Relaxed surfaces of Cu11Sb3 (Amm2)

Miller indices refer to the conventional cell with roughly a = 4.3 Å, b = 19.3 Å, c = 4.8 Å. A slab's termination, or an adsorbate's site, needn't be the most stable one. Unless it was free, the lattice is the bulk crystal's, which may come from another functional.

A (011) slab (33 Cu and 9 Sb atoms), relaxed in r2SCAN with the first 16 atoms held:
42
Lattice="4.2403 0 0 0 9.8523 0 0 0 28.0234" pbc="T T F"
Sb 0 7.18 11.512
Cu 2.12 3.201 11.826
Cu 0 4.595 12.161
Sb 2.12 0.43 12.346
Cu 0 2.018 12.873
Cu 2.12 7.597 13.206
Cu 2.12 5.087 13.573
Cu 0 9.136 13.565
Cu 0 6.531 14.164
Cu 2.12 2.356 14.283
Sb 0 3.948 14.823
Cu 2.12 9.509 14.966
Cu 0 1.177 15.299
Cu 2.12 6.769 15.64
Sb 0 8.366 16.198
Cu 2.12 4.387 16.511
Cu 2.12 1.981 7.457
Sb 2.12 9.043 7.532
Cu 0 3.301 7.696
Cu 0 0.747 8.159
Cu 2.12 6.481 8.574
Cu 0 7.935 8.79
Cu 2.12 4 8.89
Cu 0 5.361 9.324
Cu 2.12 0.993 9.681
Sb 0 2.711 10.201
Cu 2.12 8.348 10.218
Cu 0 9.776 10.575
Cu 2.12 5.583 10.94
Sb 2.12 1.644 17.048
Cu 0 5.794 16.987
Cu 0 3.318 17.521
Cu 2.12 8.703 17.74
Cu 0 0.337 18.219
Cu 2.12 6.217 18.379
Cu 2.12 3.599 18.946
Cu 0 7.665 18.942
Cu 2.12 0.913 19.597
Sb 0 5.044 19.698
Cu 0 2.292 19.78
Cu 2.12 8.293 20.088
Sb 0 9.677 20.89

A (011) slab (33 Cu and 9 Sb atoms), relaxed in r2SCAN with the first 16 atoms held:
42
Lattice="4.2403 0 0 0 9.8523 0 0 0 27.9962" pbc="T T F"
Cu 0 9.844 11.485
Cu 2.12 5.584 11.826
Sb 0 7.18 12.383
Cu 2.12 3.201 12.697
Cu 0 4.595 13.032
Sb 2.12 0.43 13.217
Cu 0 2.018 13.744
Cu 2.12 7.597 14.077
Cu 2.12 5.087 14.444
Cu 0 9.136 14.436
Cu 0 6.531 15.035
Cu 2.12 2.356 15.154
Sb 0 3.948 15.694
Cu 2.12 9.509 15.837
Cu 0 1.177 16.171
Cu 2.12 6.769 16.511
Sb 0 5.953 7.622
Cu 2.12 4.468 7.728
Cu 2.12 2.044 8.285
Sb 2.12 9.186 8.338
Cu 0 3.39 8.473
Cu 0 0.799 9.052
Cu 2.12 6.439 9.338
Cu 0 7.974 9.57
Cu 2.12 3.863 10.04
Cu 0 5.387 10.306
Cu 2.12 0.99 10.52
Cu 2.12 8.328 11.004
Sb 0 2.683 11.067
Sb 0 8.347 17.123
Cu 2.12 4.332 17.336
Cu 0 5.704 17.746
Sb 2.12 1.516 17.889
Cu 0 3.186 18.287
Cu 2.12 8.664 19.004
Cu 2.12 6.107 19.137
Cu 0 0.035 19.644
Cu 0 7.438 19.617
Cu 2.12 3.512 19.772
Cu 2.12 0.975 20.427
Sb 0 4.965 20.483
Cu 0 2.275 20.575

A (010) slab (44 Cu and 12 Sb atoms), relaxed in r2SCAN:
56
Lattice="4.2403 0 0 0 9.6666 0 0 0 33.3827" pbc="T T F"
Sb 2.12 6.588 7.03
Cu 0 5.087 7.563
Cu 0 7.424 8.532
Cu 2.12 4.271 8.646
Cu 2.12 8.759 8.637
Cu 0 2.87 8.793
Sb 0 0.301 9.522
Cu 2.12 1.947 9.912
Cu 2.12 6.703 9.944
Sb 0 5.117 10.195
Cu 0 7.613 11.165
Cu 2.12 9.004 11.206
Cu 0 2.538 11.281
Cu 2.12 4.037 11.409
Cu 0 0.205 12.368
Cu 2.12 1.659 12.46
Cu 2.12 6.504 12.462
Cu 0 4.918 12.775
Cu 2.12 9.121 13.714
Sb 0 2.505 13.928
Cu 2.12 4.284 13.934
Sb 0 7.412 13.853
Cu 0 0.103 15.19
Cu 2.12 1.567 15.273
Cu 2.12 6.473 15.306
Cu 0 5.054 15.359
Cu 0 2.187 16.691
Sb 2.12 4.06 16.691
Cu 0 7.246 16.691
Sb 2.12 8.973 16.691
Cu 0 5.054 18.023
Cu 2.12 1.567 18.11
Cu 2.12 6.473 18.076
Cu 0 0.103 18.192
Cu 2.12 4.284 19.449
Sb 0 2.505 19.454
Sb 0 7.412 19.53
Cu 2.12 9.121 19.669
Cu 0 4.918 20.607
Cu 2.12 1.659 20.922
Cu 2.12 6.504 20.921
Cu 0 0.205 21.015
Cu 2.12 4.037 21.974
Cu 0 2.538 22.102
Cu 0 7.613 22.218
Cu 2.12 9.004 22.177
Sb 0 5.117 23.188
Cu 2.12 6.703 23.439
Cu 2.12 1.947 23.47
Sb 0 0.301 23.861
Cu 0 2.87 24.589
Cu 2.12 4.271 24.736
Cu 2.12 8.759 24.745
Cu 0 7.424 24.851
Cu 0 5.087 25.82
Sb 2.12 6.588 26.353

A (140) slab (44 Cu and 12 Sb atoms), relaxed in r2SCAN with the first 20 atoms held:
56
Lattice="4.8333 0 0 2.4167 12.773 0 0 0 26.6803" pbc="T T F"
Cu 5.071 11.012 11.247
Cu 4.085 1.743 11.523
Sb 2.601 5.047 11.621
Sb 4.17 8.55 11.896
Sb 2.601 12.053 12.172
Cu 1.669 2.583 12.269
Cu 5.071 6.088 12.545
Cu 6.52 9.591 12.821
Cu 2.595 0.238 13.022
Cu 4.345 3.63 13.199
Cu 2.383 7.142 13.482
Cu 4.345 10.654 13.765
Cu 5.012 1.274 13.942
Cu 1.687 4.694 14.143
Cu 5.071 8.197 14.418
Cu 6.502 11.701 14.694
Sb 2.601 2.231 14.792
Sb 4.17 5.735 15.067
Sb 2.601 9.238 15.342
Cu 4.085 12.541 15.44
Sb 2.723 6.253 6.917
Cu 1.832 3.89 7.812
Cu 5.076 7.069 7.831
Sb 6.435 10.649 7.925
Cu 2.45 1.169 8.363
Cu 4.178 4.688 8.445
Sb 4.874 2.14 8.538
Cu 2.499 8.163 8.666
Cu 4.07 11.504 8.966
Cu 1.64 5.753 9.343
Cu 4.926 9.072 9.415
Cu 6.457 12.571 9.699
Cu 2.651 3.029 9.98
Cu 4.126 6.617 10.055
Cu 2.491 10.021 10.33
Cu 1.728 0.71 10.617
Cu 5.066 3.97 10.684
Cu 1.67 7.631 11.005
Cu 5.225 3.096 16.047
Cu 1.704 6.631 16.006
Cu 4.127 0.781 16.243
Cu 5.049 10.348 16.356
Cu 2.711 4.376 16.697
Cu 4.12 7.677 16.783
Cu 2.6 11.307 17.037
Cu 5.111 5.144 17.5
Cu 6.397 8.508 17.639
Cu 1.142 0.833 17.779
Cu 3.408 0.059 18.441
Cu 3.818 9.423 18.404
Sb 4.024 2.61 18.492
Cu 1.586 3.283 18.488
Sb 2.414 6.252 18.815
Cu 6.013 10.478 18.917
Cu 4.843 7.196 18.996
Sb 3.611 11.676 19.535

A (051) slab (44 Cu and 12 Sb atoms), relaxed in r2SCAN with the first 21 atoms held:
56
Lattice="4.2403 0 0 0 15.4024 0 0 0 26.1807" pbc="T T F"
Cu 2.12 11.614 11.228
Cu 0 3.192 11.361
Cu 2.12 14.202 11.461
Sb 0 5.91 11.734
Sb 2.12 1.611 11.909
Cu 0 8.595 12.225
Cu 2.12 4.318 12.274
Cu 0 11.35 12.637
Cu 2.12 7.285 12.807
Cu 2.12 9.845 13.046
Sb 0 14.044 13.134
Cu 0 1.443 13.574
Cu 2.12 12.438 13.664
Cu 0 4.001 13.798
Cu 2.12 0.003 14.225
Cu 0 6.984 14.359
Cu 2.12 2.591 14.458
Sb 0 9.701 14.732
Sb 2.12 5.402 14.906
Cu 0 12.387 15.222
Cu 2.12 8.11 15.271
Sb 0 6.687 7.051
Cu 0 9.237 7.803
Cu 2.12 5.396 7.946
Cu 0 11.847 8.124
Cu 2.12 7.9 8.27
Sb 0 2.193 8.54
Cu 2.12 10.466 8.497
Sb 2.12 13.341 8.702
Cu 0 14.808 8.692
Cu 0 4.858 9.171
Cu 2.12 0.655 9.365
Cu 2.12 3.468 9.704
Cu 0 7.514 9.658
Cu 2.12 6.122 10.224
Sb 0 10.262 10.202
Cu 0 13.054 10.611
Cu 2.12 8.712 10.696
Cu 0 0.384 10.898
Cu 2.12 10.936 15.668
Cu 0 15.046 15.717
Cu 2.12 13.597 15.997
Sb 0 2.503 16.068
Cu 2.12 0.914 16.478
Cu 0 5.343 16.864
Cu 0 7.93 16.882
Cu 2.12 6.613 17.313
Cu 0 10.609 17.294
Cu 2.12 4.137 17.522
Cu 2.12 11.852 17.902
Sb 0 13.338 17.949
Cu 0 0.725 18.125
Sb 2.12 9.131 18.142
Cu 2.12 14.798 18.34
Cu 0 3.289 18.52
Cu 2.12 1.952 18.697
